Relaxed structures: Fm-3m SrO(100) on Pm-3m KMnF3(100)

5 cells of SrO(100) on 2 of KMnF3(100), with [031] along [001]; the film is strained by +2.0% and +2.0% in the plane and −0.8% along its normal. The learned potential PET-MAD placed the film on the substrate, for up to three pairs of terminations. DFT then relaxed up to 6 Å on each side of the interface, with the rest of the substrate held and the rest of the film rigid, and the same atoms of each slab alone.

The interface (60 F, 20 K, 20 Mn, 35 O and 35 Sr atoms), relaxed in r2SCAN+rVV10:
170
Lattice="5.8731 5.8731 0 -5.8731 5.8731 0 0 0 50.4" pbc="T T F"
F -2.935 2.935 7.497
F -0.009 5.875 7.496
F 5.864 5.875 7.496
F -2.935 8.809 7.497
K 0 2.938 7.71
K -2.93 5.878 7.709
K 2.943 5.878 7.709
K 0 8.811 7.71
Mn 2.935 2.936 9.443
Mn -0.001 5.872 9.442
Mn 5.872 5.872 9.442
Mn 2.935 8.809 9.443
F -1.469 1.468 9.502
F -4.404 4.408 9.496
F -1.467 4.405 9.5
F 1.469 4.408 9.496
F 4.406 4.405 9.5
F -4.403 7.34 9.5
F -1.469 7.341 9.502
F 1.47 7.34 9.5
F 2.935 2.936 11.436
F -5.871 5.873 11.434
F 0.002 5.873 11.434
F 2.935 8.809 11.436
K -0.002 2.937 11.488
K -2.939 5.874 11.486
K 2.934 5.874 11.486
K -0.002 8.81 11.488
Mn 0 0 13.41
F -1.468 1.468 13.41
F 1.468 1.468 13.41
Mn -2.937 2.937 13.41
Mn 2.937 2.937 13.41
F -4.405 4.405 13.41
F -1.468 4.405 13.41
F 1.468 4.405 13.41
F 4.405 4.405 13.41
Mn 0 5.873 13.41
F -1.468 7.341 13.41
F 1.468 7.341 13.41
F 0 0 15.486
F -2.937 2.937 15.486
K 0 2.937 15.486
F 2.937 2.937 15.486
K -2.937 5.873 15.486
F 0 5.873 15.486
K 2.936 5.873 15.486
K 0 8.81 15.486
Mn 0 0 17.562
F -1.468 1.468 17.562
F 1.468 1.468 17.562
Mn -2.937 2.937 17.562
Mn 2.937 2.937 17.562
F -4.405 4.405 17.562
F -1.468 4.405 17.562
F 1.468 4.405 17.562
F 4.405 4.405 17.562
Mn 0 5.873 17.562
F -1.468 7.341 17.562
F 1.468 7.341 17.562
F 0 0 19.639
F -2.937 2.937 19.639
K 0 2.937 19.639
F 2.937 2.937 19.639
K -2.937 5.873 19.639
F 0 5.873 19.639
K 2.936 5.873 19.639
K 0 8.81 19.639
F -1.431 1.438 21.643
F -1.507 4.388 21.635
F 1.434 4.433 21.644
F -4.362 7.356 21.634
Mn 2.944 2.988 21.71
F 4.419 4.442 21.708
Mn -5.827 5.861 21.714
Mn -0.043 5.883 21.713
F 1.457 7.303 21.708
F -1.478 7.38 21.687
Mn 2.933 8.756 21.711
F 1.481 10.237 21.687
K 0.003 2.934 23.548
K -2.933 5.873 23.482
K 2.935 5.871 23.606
F 2.843 3.25 23.765
F -0.339 5.811 23.78
F -5.527 5.932 23.78
F 3.038 8.491 23.766
K 0.004 8.807 23.895
F 1.274 2.125 25.674
F -1.263 3.742 25.674
F -3.915 4.429 25.65
F -1.947 7.313 25.65
F 1.236 7.404 25.699
F -1.225 10.21 25.699
F 1.227 4.855 25.779
Mn -0.671 5.694 25.844
Mn -5.193 6.046 25.844
F 4.657 6.887 25.781
Mn 2.781 3.521 25.855
Mn 3.102 8.22 25.855
Sr 0.005 2.933 27.701
O -0.991 5.409 27.916
O -4.872 6.331 27.917
O 2.506 3.884 27.964
Sr 4.635 5.18 28
Sr 1.249 6.56 28
O 3.377 7.857 27.965
Sr -3.671 4.16 28.082
Sr -2.192 7.58 28.082
O 0.005 8.807 28.274
O 0.005 2.933 30.459
Sr 2.337 4.08 30.504
Sr -1.131 5.254 30.508
O 4.664 5.315 30.525
O 1.22 6.425 30.525
Sr -4.731 6.486 30.509
Sr 3.547 7.66 30.504
O -3.498 4.16 30.552
O -2.364 7.58 30.552
Sr 0.005 8.806 30.61
Sr 0.005 2.933 33.07
Sr -3.518 4.108 33.07
O 2.355 4.108 33.07
O -1.169 5.283 33.07
Sr 4.704 5.283 33.07
O -4.693 6.457 33.07
Sr 1.18 6.457 33.07
Sr -2.344 7.632 33.07
O 3.529 7.632 33.07
O 0.005 8.806 33.07
O 0.005 2.933 35.624
O -3.518 4.108 35.624
Sr 2.355 4.108 35.624
Sr -1.169 5.283 35.624
O 4.704 5.283 35.624
Sr -4.693 6.457 35.624
O 1.18 6.457 35.624
O -2.344 7.632 35.624
Sr 3.529 7.632 35.624
Sr 0.005 8.806 35.624
Sr 0.005 2.933 38.178
Sr -3.518 4.108 38.178
O 2.355 4.108 38.178
O -1.169 5.283 38.178
Sr 4.704 5.283 38.178
O -4.693 6.457 38.178
Sr 1.18 6.457 38.178
Sr -2.344 7.632 38.178
O 3.529 7.632 38.178
O 0.005 8.806 38.178
O 0.003 2.933 40.736
O -3.521 4.107 40.736
Sr 2.356 4.112 40.733
Sr -1.168 5.286 40.733
O 4.701 5.282 40.736
Sr -4.692 6.461 40.733
O 1.177 6.457 40.736
O -2.346 7.631 40.736
Sr 3.53 7.635 40.733
Sr 0.007 8.81 40.733
O 2.355 4.101 43.191
O -1.169 5.275 43.191
O -4.692 6.45 43.191
O 3.53 7.625 43.191
O 0.006 8.799 43.191
Sr 0.004 2.935 43.251
Sr -3.52 4.109 43.251
Sr 4.702 5.284 43.251
Sr 1.178 6.458 43.251
Sr -2.345 7.633 43.251

The strained slab of Fm-3m SrO(100) alone (35 O and 35 Sr atoms), relaxed in r2SCAN+rVV10:
70
Lattice="5.8731 5.8731 0 -5.8731 5.8731 0 0 0 28.8" pbc="T T F"
Sr 0.006 2.946 6.785
Sr -3.518 4.12 6.785
O 2.358 4.113 6.838
O -1.166 5.287 6.838
Sr 4.705 5.294 6.785
O -4.69 6.462 6.838
Sr 1.181 6.469 6.785
Sr -2.343 7.643 6.785
O 3.532 7.636 6.838
O 0.009 8.811 6.838
O 0.007 2.943 9.276
O -3.517 4.117 9.276
Sr 2.356 4.119 9.301
Sr -1.168 5.293 9.301
O 4.706 5.292 9.276
Sr -4.692 6.468 9.302
O 1.182 6.467 9.276
O -2.342 7.641 9.276
Sr 3.53 7.643 9.302
Sr 0.006 8.817 9.302
Sr 0.008 2.943 11.848
Sr -3.516 4.118 11.848
O 2.357 4.118 11.848
O -1.167 5.292 11.848
Sr 4.706 5.292 11.848
O -4.691 6.467 11.848
Sr 1.182 6.467 11.848
Sr -2.342 7.642 11.848
O 3.531 7.642 11.848
O 0.008 8.816 11.848
O 0.008 2.943 14.401
O -3.516 4.118 14.401
Sr 2.357 4.118 14.401
Sr -1.167 5.292 14.401
O 4.706 5.292 14.401
Sr -4.691 6.467 14.401
O 1.182 6.467 14.401
O -2.342 7.642 14.401
Sr 3.531 7.642 14.401
Sr 0.008 8.816 14.401
Sr 0.008 2.943 16.955
Sr -3.516 4.118 16.955
O 2.357 4.118 16.955
O -1.167 5.292 16.955
Sr 4.706 5.292 16.955
O -4.691 6.467 16.955
Sr 1.182 6.467 16.955
Sr -2.342 7.642 16.955
O 3.531 7.642 16.955
O 0.008 8.816 16.955
O 0.005 2.943 19.513
O -3.519 4.117 19.513
Sr 2.358 4.121 19.511
Sr -1.166 5.296 19.511
O 4.703 5.292 19.513
Sr -4.69 6.47 19.511
O 1.179 6.466 19.513
O -2.344 7.641 19.513
Sr 3.533 7.645 19.511
Sr 0.009 8.82 19.511
Sr 0.006 2.944 22.028
Sr -3.518 4.119 22.028
O 2.357 4.111 21.968
O -1.167 5.285 21.968
Sr 4.704 5.294 22.028
O -4.69 6.46 21.968
Sr 1.181 6.468 22.028
Sr -2.343 7.643 22.028
O 3.532 7.634 21.968
O 0.008 8.809 21.968

The interface (60 F, 20 K, 20 Mn, 35 O and 35 Sr atoms), relaxed in r2SCAN+rVV10:
170
Lattice="5.8731 5.8731 0 -5.8731 5.8731 0 0 0 50.4" pbc="T T F"
Mn -0.002 0.001 7.248
F -1.467 1.469 7.196
F 1.468 1.473 7.197
Mn 2.934 2.937 7.248
F -4.409 4.411 7.196
F -1.472 4.406 7.196
F 1.464 4.411 7.196
F 4.401 4.406 7.196
Mn -0.002 5.874 7.248
F -1.467 7.342 7.196
F 1.468 7.346 7.197
Mn 2.934 8.81 7.248
K 0 2.944 9.139
K -2.933 5.876 9.136
K 2.941 5.876 9.136
K 0 8.817 9.139
F 2.935 2.936 9.207
F -0.003 5.873 9.207
F 5.87 5.873 9.207
F 2.935 8.809 9.207
F 1.467 1.47 11.178
Mn 2.934 2.935 11.181
F -4.405 4.409 11.177
F -1.466 4.403 11.178
F 1.468 4.409 11.177
Mn -0.002 5.872 11.181
Mn 5.872 5.872 11.181
F -1.47 7.341 11.178
F 1.467 7.343 11.178
F 4.403 7.341 11.178
Mn 2.934 8.809 11.181
F -1.466 10.276 11.178
F 0 0 13.149
F -2.937 2.937 13.149
K 0 2.937 13.149
F 2.937 2.937 13.149
K -2.937 5.873 13.149
F 0 5.873 13.149
K 2.936 5.873 13.149
K 0 8.81 13.149
Mn 0 0 15.226
F -1.468 1.468 15.226
F 1.468 1.468 15.226
Mn -2.937 2.937 15.226
Mn 2.937 2.937 15.226
F -4.405 4.405 15.226
F -1.468 4.405 15.226
F 1.468 4.405 15.226
F 4.405 4.405 15.226
Mn 0 5.873 15.226
F -1.468 7.341 15.226
F 1.468 7.341 15.226
F 0 0 17.302
F -2.937 2.937 17.302
K 0 2.937 17.302
F 2.937 2.937 17.302
K -2.937 5.873 17.302
F 0 5.873 17.302
K 2.936 5.873 17.302
K 0 8.81 17.302
Mn 0 0 19.378
F -1.468 1.468 19.378
F 1.468 1.468 19.378
Mn -2.937 2.937 19.378
Mn 2.937 2.937 19.378
F -4.405 4.405 19.378
F -1.468 4.405 19.378
F 1.468 4.405 19.378
F 4.405 4.405 19.378
Mn 0 5.873 19.378
F -1.468 7.341 19.378
F 1.468 7.341 19.378
K -0.003 2.939 21.382
K -2.939 5.873 21.377
K 2.936 5.875 21.377
F -0.057 5.964 21.432
K 0 8.809 21.381
F 2.849 8.753 21.432
F -2.849 8.86 21.431
F 0.051 11.662 21.431
F -1.53 4.39 23.293
F 1.448 4.465 23.293
F 4.422 7.288 23.296
F -4.351 7.363 23.297
Mn 2.91 3.006 23.506
Mn -5.81 5.901 23.506
Mn -0.07 5.851 23.511
F 1.407 7.33 23.535
F -1.484 7.403 23.541
Mn 2.959 8.746 23.511
F 1.489 10.232 23.523
F -1.423 10.305 23.529
K 0.002 8.845 25.182
K -0.005 2.925 25.32
K -2.932 5.896 25.28
K 2.907 5.869 25.28
F 2.675 3.277 25.532
F -0.347 5.599 25.533
F -5.523 6.113 25.532
F 3.19 8.453 25.534
Sr 2.41 3.959 28.039
Sr -1.053 5.32 28.039
Sr -4.829 6.366 28.041
Sr 3.457 7.735 28.041
O -0.005 2.909 28.052
O -3.606 4.148 28.127
O 4.63 5.178 28.123
O 1.243 6.502 28.124
O -2.282 7.535 28.12
Sr -0.004 8.775 28.267
Sr -0.004 2.908 30.572
O 2.347 4.05 30.569
Sr -3.502 4.119 30.598
O -1.147 5.258 30.568
Sr 4.658 5.283 30.597
O -4.735 6.43 30.57
Sr 1.207 6.404 30.598
Sr -2.381 7.569 30.597
O 3.519 7.638 30.568
O -0.005 8.779 30.619
O -0.004 2.907 33.138
O -3.528 4.082 33.138
Sr 2.345 4.082 33.138
Sr -1.179 5.256 33.138
O 4.694 5.256 33.138
Sr -4.703 6.431 33.138
O 1.17 6.431 33.138
O -2.353 7.606 33.138
Sr 3.52 7.606 33.138
Sr -0.004 8.78 33.138
Sr -0.004 2.907 35.692
Sr -3.528 4.082 35.692
O 2.345 4.082 35.692
O -1.179 5.256 35.692
Sr 4.694 5.256 35.692
O -4.703 6.431 35.692
Sr 1.17 6.431 35.692
Sr -2.353 7.606 35.692
O 3.52 7.606 35.692
O -0.004 8.78 35.692
O -0.004 2.907 38.245
O -3.528 4.082 38.245
Sr 2.345 4.082 38.245
Sr -1.179 5.256 38.245
O 4.694 5.256 38.245
Sr -4.703 6.431 38.245
O 1.17 6.431 38.245
O -2.353 7.606 38.245
Sr 3.52 7.606 38.245
Sr -0.004 8.78 38.245
Sr -0.003 2.911 40.801
Sr -3.527 4.085 40.801
O 2.342 4.081 40.804
O -1.182 5.256 40.804
Sr 4.695 5.26 40.801
O -4.705 6.431 40.804
Sr 1.171 6.435 40.801
Sr -2.352 7.609 40.801
O 3.517 7.605 40.804
O -0.007 8.78 40.804
O -0.004 2.9 43.258
O -3.527 4.074 43.258
Sr 2.343 4.083 43.319
O 4.695 5.249 43.258
Sr -1.18 5.258 43.319
Sr -4.704 6.432 43.319
O 1.171 6.424 43.258
O -2.353 7.598 43.258
Sr 3.518 7.607 43.319
Sr -0.006 8.781 43.319
